Relaxed point defects in Bi5TiNbWO15 (Cc)

Each is one defect in a periodic cell, named by the atoms that it adds and removes. Nearby atoms may have rearranged, and its site needn't be the most stable one. Unless it was free, the lattice is the bulk crystal's, which may come from another functional.

One O vacancy (Bi40Nb8O119Ti8W8), relaxed in r2SCAN:
183
Lattice="1.3937 0 -10.8676 -2.0906 -10.8701 16.3014 -20.4425 -2.7175 -5.5007" pbc="T T T"
O -18.929 -2.937 -14.783
O -15.044 -2.628 -14.338
W -19.388 -4.092 -13.497
O -17.68 -4.457 -12.841
O -15.403 -2.8 -11.571
Nb -6.894 -1.349 -11.613
O -10.932 -2.856 -10.786
Bi -16.852 -4.173 -10.584
O -7.57 -2.894 -10.344
O -13.372 -3.823 -9.612
Ti -11.633 -4.072 -9.469
O -19.632 -2.952 -9.343
O -15.81 -5.409 -8.865
O -15.786 -2.682 -8.859
Bi -4.314 -1.476 -8.866
W -20.091 -4.108 -8.059
O -11.264 -2.568 -8.071
O -0.769 -0.945 -7.874
Bi -17.227 -6.722 -7.84
O -11.694 -5.183 -7.738
O -7.932 -2.534 -7.627
Bi -14.665 -4.053 -7.528
O -18.382 -4.441 -7.408
O -3.257 -2.631 -7.193
O -13.745 -6.974 -6.905
Bi -9.933 -4.149 -6.765
O -19.999 -7.913 -6.621
O 0.501 -2.556 -6.265
Bi -4.668 -3.931 -6.157
O -16.092 -2.817 -6.177
Nb -7.597 -1.355 -6.177
O -16.163 -5.525 -6.147
O -5.808 -1.737 -5.836
Bi -2.112 -1.22 -5.846
W -20.444 -6.749 -5.339
O -11.57 -2.865 -5.341
Bi -17.531 -4.186 -5.097
O -12.047 -5.678 -5.016
Bi -14.991 -6.965 -4.881
O -8.264 -2.893 -4.909
O -18.721 -6.411 -4.707
O -3.59 -5.508 -4.464
O -3.605 -2.79 -4.474
O -7.766 -5.696 -4.419
O -14.037 -3.741 -4.289
Bi -10.301 -6.736 -4.047
Ti -12.311 -4.063 -4.047
O -20.314 -8.37 -3.894
O -16.484 -8.101 -3.454
O -10.095 -4.483 -3.463
Nb -7.939 -4.076 -3.458
O 0.157 -2.888 -3.541
O -16.5 -5.343 -3.416
Bi -4.999 -1.483 -3.423
Bi -2.465 -4.204 -3.13
O -6.152 -3.687 -3.095
W -20.807 -9.528 -2.623
O -11.956 -8.007 -2.63
O -11.978 -2.572 -2.634
Bi -17.893 -6.67 -2.42
O -1.476 -0.951 -2.441
O -12.423 -5.188 -2.304
O -8.615 -7.97 -2.195
O -8.609 -2.535 -2.19
Bi -15.331 -9.367 -2.085
Bi -15.396 -3.936 -2.058
O -19.054 -9.853 -1.95
O -3.936 -5.359 -1.75
O -3.956 -2.633 -1.755
O -8.102 -5.166 -1.701
O -14.425 -7.119 -1.489
Bi -10.651 -9.553 -1.325
Ti -12.698 -6.811 -1.324
Bi -10.672 -4.138 -1.322
O -20.68 -7.936 -1.178
O -16.877 -8.211 -0.757
O -10.437 -6.391 -0.752
O -0.2 -2.541 -0.825
Nb -8.284 -6.785 -0.744
O -16.839 -5.505 -0.711
Bi -5.358 -3.944 -0.713
O -16.871 -10.973 -0.595
O -6.497 -7.184 -0.389
Bi -2.815 -6.655 -0.41
O -6.502 -1.738 -0.371
Bi -2.817 -1.219 -0.412
W -21.139 -12.194 0.088
O -12.319 -8.3 0.08
W -21.145 -6.758 0.095
Bi -18.32 -9.6 0.169
O -1.822 -4.475 0.295
O -12.768 -11.129 0.436
O -12.756 -5.686 0.41
O -8.955 -8.33 0.521
O -19.403 -11.86 0.71
Bi -15.761 -6.952 0.665
O -19.429 -6.426 0.735
O -4.3 -8.225 0.96
O -8.436 -5.697 1.013
O -4.286 -5.499 0.966
O -4.305 -2.787 0.96
O -14.798 -9.245 1.171
Ti -13.076 -9.496 1.395
Bi -11.018 -6.754 1.383
O -21.023 -8.372 1.537
O -0.516 -8.309 1.906
O -10.784 -4.484 1.949
O -0.532 -2.872 1.891
O -10.777 -9.898 1.967
Nb -8.635 -9.514 1.97
O -17.241 -8.121 1.955
Bi -5.702 -6.92 2.008
Nb -8.64 -4.08 1.968
O -6.846 -9.128 2.341
Bi -3.174 -4.192 2.307
O -6.857 -3.675 2.351
W -21.479 -9.539 2.819
O -12.698 -8.011 2.785
Bi -18.49 -11.948 2.917
O -2.166 -6.389 2.972
O -13.102 -10.627 3.123
O -9.293 -7.966 3.238
Bi -16.262 -9.62 3.268
O -19.771 -9.835 3.495
O -4.635 -10.796 3.677
O -8.796 -10.6 3.732
O -4.658 -8.067 3.68
O -4.638 -5.359 3.682
O -8.811 -5.16 3.734
O -15.131 -12.483 3.96
Ti -13.393 -12.236 4.117
Bi -11.369 -9.564 4.092
Ti -13.4 -6.802 4.106
O -21.367 -13.374 4.256
O -0.876 -7.973 4.61
O -11.139 -11.817 4.671
Bi -6.059 -9.378 4.714
O -17.548 -8.268 4.674
Nb -8.983 -6.789 4.688
O -11.134 -6.4 4.673
O -17.541 -10.94 4.887
Bi -3.543 -6.662 5.047
O -7.196 -7.173 5.061
W -21.814 -12.204 5.531
O -13.042 -8.286 5.512
O -2.515 -9.896 5.709
O -2.525 -4.476 5.721
Bi -18.954 -9.628 5.833
O -13.456 -11.11 5.851
O -9.653 -8.33 5.958
Bi -16.413 -12.372 6.124
O -20.118 -11.876 6.216
O -4.979 -10.931 6.399
O -4.999 -8.218 6.392
O -9.168 -11.137 6.452
O -15.469 -9.217 6.73
Bi -11.689 -12.163 6.814
Ti -13.719 -9.494 6.827
O -1.201 -8.315 7.327
O -11.507 -9.904 7.387
Nb -9.335 -9.511 7.409
Bi -6.409 -6.921 7.443
O -17.892 -10.825 7.536
Bi -3.866 -9.634 7.749
O -7.549 -9.128 7.768
O -2.865 -6.401 8.431
Bi -19.268 -12.172 8.517
O -13.813 -10.625 8.579
O -5.322 -10.789 9.117
O -5.349 -8.073 9.109
O -9.529 -10.6 9.162
O -15.789 -12.56 9.459
Ti -14.023 -12.242 9.547
O -22.078 -13.351 9.67
O -1.562 -7.991 10.049
O -11.863 -11.822 10.114
Bi -6.748 -9.374 10.165
O -3.205 -9.903 11.16
Bi -16.962 -12.449 11.43
O -5.67 -10.937 11.831
O -9.855 -11.134 11.876
Bi -12.406 -12.162 12.274
Bi -4.545 -9.645 13.169
